Relaxed structures: P6/mmm VB2(10-11) on P2/c YTaO4(010)

7 cells of VB2(10-11) on 3 of YTaO4(010), with [10-1-2] along [10-1]; the film is strained by +0.5% and −3.3% in the plane and +0.7% along its normal. The learned potential PET-MAD placed the film on the substrate, for up to three pairs of terminations. DFT then relaxed up to 6 Å on each side of the interface, with the rest of the substrate held and the rest of the film rigid, and the same atoms of each slab alone.

The interface (84 B, 96 O, 24 Ta, 42 V and 24 Y atoms), relaxed in r2SCAN+rVV10:
270
Lattice="5.7097 5.2583 0 -9.615 5.2583 0 0 0 48" pbc="T T F"
O -3.381 2.405 7.459
O 1.727 2.405 7.459
O -5.933 5.491 7.46
O -0.825 5.491 7.46
O 4.283 5.491 7.46
O -2.779 7.664 7.459
Y -4.659 3.946 8.415
Y 0.45 3.946 8.415
Y -4.057 9.204 8.415
Ta -2.406 1.316 8.573
Ta -6.913 6.575 8.573
Ta -1.805 6.575 8.573
O -1.04 2.553 9.32
O -8.276 5.336 9.317
O -3.168 5.336 9.317
O 1.941 5.336 9.317
O -5.547 7.811 9.32
O -0.439 7.811 9.32
O -3.428 2.687 10.123
O 1.681 2.687 10.123
O -5.889 5.2 10.124
O -0.781 5.2 10.124
O 4.328 5.2 10.124
O -2.826 7.945 10.123
Ta -7.212 3.943 10.818
Ta -2.104 3.943 10.818
Ta 3.005 3.943 10.818
Y 0.15 1.316 11.171
Y -4.356 6.574 11.171
Y 0.752 6.574 11.171
O -0.931 3.128 12.005
O -8.385 4.76 12.004
O -3.277 4.76 12.004
O 1.831 4.76 12.004
O -5.438 8.386 12.005
O -0.33 8.386 12.005
O -3.585 2.107 12.909
O 1.523 2.107 12.909
O -5.729 5.78 12.909
O -0.621 5.78 12.909
O 4.488 5.78 12.909
O -2.984 7.366 12.909
Y -4.657 3.944 13.736
Y 0.451 3.944 13.736
Y -4.056 9.202 13.736
Ta -2.404 1.315 14.122
Ta -6.911 6.573 14.122
Ta -1.802 6.573 14.122
O -1.073 2.59 14.843
O -8.242 5.298 14.843
O -3.134 5.298 14.843
O 1.975 5.298 14.843
O -5.579 7.848 14.843
O -0.471 7.848 14.843
O -3.434 2.669 15.518
O 1.674 2.669 15.518
O -5.88 5.219 15.518
O -0.772 5.219 15.518
O 4.337 5.219 15.518
O -2.833 7.927 15.518
Ta -7.211 3.944 16.238
Ta -2.103 3.944 16.238
Ta 3.005 3.944 16.238
Y 0.15 1.315 16.625
Y -4.356 6.573 16.625
Y 0.752 6.573 16.625
O -0.921 3.151 17.452
O -8.393 4.736 17.452
O -3.285 4.736 17.452
O 1.823 4.736 17.452
O -5.428 8.409 17.452
O -0.32 8.409 17.452
O -3.585 2.107 18.34
O 1.523 2.107 18.34
O -5.729 5.78 18.34
O -0.621 5.78 18.34
O 4.488 5.78 18.34
O -2.984 7.366 18.34
Y -4.657 3.944 19.167
Y 0.451 3.944 19.167
Y -4.056 9.202 19.167
Ta -2.404 1.315 19.554
Ta -6.911 6.573 19.554
Ta -1.802 6.573 19.554
O -1.073 2.59 20.275
O -8.242 5.298 20.275
O -3.134 5.298 20.275
O 1.975 5.298 20.275
O -5.579 7.848 20.275
O -0.471 7.848 20.275
O -3.434 2.669 20.949
O 1.674 2.669 20.949
O -5.88 5.219 20.949
O -0.772 5.219 20.949
O 4.337 5.219 20.949
O -2.833 7.927 20.949
Ta -7.211 3.944 21.67
Ta -2.103 3.944 21.67
Ta 3.005 3.944 21.67
Y 0.15 1.315 22.057
Y -4.356 6.573 22.057
Y 0.752 6.573 22.057
O -0.921 3.151 22.884
O -8.393 4.736 22.884
O -3.285 4.736 22.884
O 1.823 4.736 22.884
O -5.428 8.409 22.884
O -0.32 8.409 22.884
O -3.593 2.115 23.802
O 1.531 2.131 23.768
O -5.74 5.755 23.763
O -0.615 5.77 23.809
O 4.466 5.776 23.79
O -2.963 7.369 23.799
Y -4.679 3.939 24.616
Y 0.471 3.944 24.619
Y -4.059 9.201 24.597
Ta -6.911 6.569 24.96
Ta -1.78 6.588 25.003
Ta 3.279 6.551 24.995
O -8.246 5.298 25.625
O -5.578 7.839 25.622
O -1.094 2.597 25.698
O 2.027 5.245 25.679
O -3.11 5.277 25.7
O -0.523 7.892 25.688
O 1.661 2.656 26.44
O -5.87 5.22 26.422
O 4.414 5.175 26.445
O -3.494 2.654 26.471
O -0.709 5.226 26.482
O -2.911 7.948 26.468
Ta -2.097 3.937 27.101
Ta 3.105 3.85 27.128
Ta -7.316 4.027 27.126
Y 0.084 1.388 27.446
Y -4.311 6.46 27.45
Y 0.752 6.586 27.592
O 2.153 4.877 28.297
O -8.274 5.127 28.292
O -5.551 8.003 28.289
O -0.623 8.305 28.308
O -1.181 2.942 28.36
O -2.999 4.942 28.361
B -3.432 2.715 30.16
B -5.302 5.041 30.183
B 4.289 5.777 30.168
B -1.44 6.532 30.218
B -7.247 7.285 30.227
B -3.402 8.774 30.235
B 0.453 4.31 30.256
V -1.228 2.764 30.5
V -3.15 5.004 30.494
V -8.862 5.709 30.513
B -2.892 7.241 30.53
V -5.119 7.319 30.516
B 0.956 2.759 30.559
B -4.777 3.511 30.646
V 2.571 4.301 30.567
B -0.962 5.01 30.644
B -6.702 5.764 30.635
B 2.865 6.501 30.62
V -1.231 8.733 30.567
B -4.819 9.52 30.634
V 0.659 6.504 30.675
B 0.19 2.031 32.049
B -3.671 6.54 32.044
B -1.753 4.275 32.076
B -7.482 5.033 32.081
B 2.097 5.791 32.111
B 0.154 8.056 32.111
B -5.605 8.805 32.08
V -5.302 5.061 32.437
V 4.285 5.793 32.435
V -3.36 2.803 32.453
V 0.44 4.276 32.488
V -1.502 6.541 32.481
V -7.245 7.304 32.451
V -3.412 8.788 32.458
B -8.865 5.796 32.749
B -5.045 7.3 32.749
B -1.184 2.784 32.754
B 2.637 4.292 32.773
B -3.12 5.046 32.753
B 0.704 6.546 32.771
B -1.227 8.801 32.772
B -1.997 2.042 34.072
B 1.824 3.545 34.081
B -3.93 4.298 34.072
B -0.109 5.799 34.082
B -5.859 6.552 34.069
B -2.041 8.052 34.078
B -3.97 10.308 34.068
V 0.191 2.043 34.415
V -1.74 4.301 34.419
V -7.493 5.058 34.413
V 2.086 5.802 34.426
V -3.672 6.555 34.415
V 0.15 8.063 34.424
V -5.598 8.803 34.413
B -3.371 2.803 34.734
B 0.449 4.306 34.734
B -5.303 5.057 34.734
B 4.27 5.808 34.734
B -1.482 6.559 34.734
B -7.234 7.31 34.734
B -3.414 8.813 34.734
B -0.357 3.556 36.049
B -6.109 4.307 36.049
B 3.463 5.058 36.049
B -2.289 5.809 36.049
B -8.041 6.561 36.049
B 1.532 7.312 36.049
B -4.22 8.063 36.049
V -1.987 2.057 36.379
V 1.833 3.56 36.379
V -3.919 4.311 36.379
V -0.098 5.813 36.379
V -5.85 6.564 36.379
V -2.03 8.067 36.379
V -3.961 10.32 36.379
B 0.206 2.067 36.701
B -1.726 4.32 36.701
B -7.478 5.072 36.701
B 2.095 5.823 36.701
B -3.657 6.574 36.701
B 0.163 8.076 36.701
B -5.589 8.828 36.701
B -0.6 1.321 38.017
B -2.531 3.575 38.017
B 1.29 5.077 38.017
B -4.462 5.828 38.017
B -0.642 7.331 38.017
B -6.394 8.082 38.017
B -2.573 9.584 38.017
V -0.341 3.577 38.308
V -6.093 4.328 38.308
V 3.479 5.079 38.308
V -2.273 5.831 38.308
V -8.025 6.582 38.308
V 1.548 7.333 38.308
V -4.204 8.084 38.308
B -1.978 2.075 38.684
B 1.842 3.577 38.684
B -3.91 4.329 38.684
B -0.089 5.831 38.684
B -5.841 6.582 38.684
B -2.021 8.085 38.684
B -3.952 10.338 38.684
V -0.537 1.377 40.187
B 1.088 2.881 40.194
B -4.664 3.632 40.194
V -2.469 3.63 40.187
B -0.843 5.135 40.194
V 1.352 5.133 40.187
B -6.595 5.886 40.194
V -4.4 5.884 40.187
B 2.977 6.637 40.194
B -2.775 7.388 40.194
V -0.579 7.386 40.187
V -6.332 8.137 40.187
B -4.706 9.642 40.194
V -2.511 9.64 40.187
B -0.343 3.594 40.628
B -6.095 4.345 40.628
B 3.478 5.096 40.628
B -2.274 5.847 40.628
B -8.027 6.598 40.628
B 1.546 7.35 40.628
B -4.206 8.101 40.628

The strained slab of P6/mmm VB2(10-11) alone (84 B and 42 V atoms), relaxed in r2SCAN+rVV10:
126
Lattice="5.7097 5.2583 0 -9.615 5.2583 0 0 0 24" pbc="T T F"
B -3.373 2.767 6.773
B 0.447 4.27 6.773
B -5.305 5.021 6.773
B 4.268 5.772 6.773
B -1.484 6.523 6.773
B -7.236 7.275 6.773
B -3.416 8.777 6.773
V -1.238 2.74 7.196
B 0.949 2.73 7.156
B -4.803 3.481 7.156
V 2.583 4.242 7.196
V -3.17 4.993 7.196
B -0.983 4.984 7.157
V -8.921 5.745 7.196
B -6.735 5.735 7.157
V 0.651 6.496 7.196
B 2.838 6.486 7.157
V -5.101 7.247 7.196
B -2.914 7.237 7.156
V -1.28 8.749 7.196
B -4.846 9.491 7.156
B 0.199 2.035 8.69
B -1.733 4.289 8.69
B -7.485 5.04 8.69
B 2.088 5.791 8.69
B -3.664 6.542 8.69
B 0.156 8.045 8.69
B -5.596 8.796 8.69
V -3.375 2.783 9.068
V 0.445 4.285 9.068
V -5.307 5.036 9.068
V 4.266 5.788 9.068
V -1.486 6.539 9.068
V -7.238 7.29 9.068
V -3.418 8.792 9.068
B -1.187 2.784 9.368
B 2.634 4.286 9.368
B -3.119 5.037 9.368
B -8.871 5.788 9.368
B 0.702 6.54 9.368
B -5.05 7.291 9.368
B -1.229 8.793 9.368
B -2 2.035 10.68
B 1.82 3.538 10.68
B -3.932 4.289 10.68
B -0.111 5.791 10.68
B -5.863 6.542 10.68
B -2.042 8.045 10.68
B -3.974 10.298 10.68
V 0.19 2.037 11.023
V -1.741 4.291 11.023
V -7.493 5.042 11.023
V 2.079 5.793 11.023
V -3.673 6.544 11.023
V 0.148 8.047 11.023
V -5.604 8.798 11.023
B -3.374 2.794 11.339
B 0.447 4.296 11.339
B -5.305 5.048 11.339
B 4.267 5.799 11.339
B -1.485 6.55 11.339
B -7.237 7.301 11.339
B -3.416 8.804 11.339
B -0.36 3.547 12.653
B -6.112 4.298 12.653
B 3.461 5.049 12.653
B -2.291 5.8 12.653
B -8.043 6.551 12.653
B 1.529 7.303 12.653
B -4.223 8.054 12.653
V -1.99 2.048 12.983
V 1.83 3.551 12.983
V -3.922 4.302 12.983
V -0.101 5.804 12.983
V -5.853 6.555 12.983
V -2.033 8.058 12.983
V -3.964 10.311 12.983
B 0.203 2.058 13.306
B -1.729 4.311 13.306
B -7.481 5.062 13.306
B 2.092 5.814 13.306
B -3.66 6.565 13.306
B 0.161 8.067 13.306
B -5.591 8.819 13.306
B -0.602 1.312 14.621
B -2.534 3.566 14.621
B 1.287 5.068 14.621
B -4.465 5.819 14.621
B -0.645 7.322 14.621
B -6.397 8.073 14.621
B -2.576 9.575 14.621
V -0.344 3.568 14.913
V -6.096 4.319 14.913
V 3.477 5.07 14.913
V -2.275 5.822 14.913
V -8.027 6.573 14.913
V 1.545 7.324 14.913
V -4.207 8.075 14.913
B -1.981 2.066 15.289
B 1.839 3.568 15.289
B -3.913 4.319 15.289
B -0.092 5.822 15.289
B -5.844 6.573 15.289
B -2.024 8.075 15.289
B -3.955 10.329 15.289
V -0.54 1.368 16.791
B 1.085 2.872 16.798
B -4.667 3.623 16.798
V -2.471 3.621 16.791
B -0.846 5.126 16.798
V 1.349 5.124 16.791
B -6.598 5.877 16.798
V -4.403 5.875 16.791
B 2.974 6.628 16.798
B -2.778 7.379 16.798
V -0.582 7.377 16.791
V -6.334 8.128 16.791
B -4.709 9.633 16.798
V -2.514 9.631 16.791
B -0.346 3.585 17.232
B -6.098 4.336 17.232
B 3.475 5.087 17.232
B -2.277 5.838 17.232
B -8.029 6.589 17.232
B 1.543 7.341 17.232
B -4.209 8.092 17.232
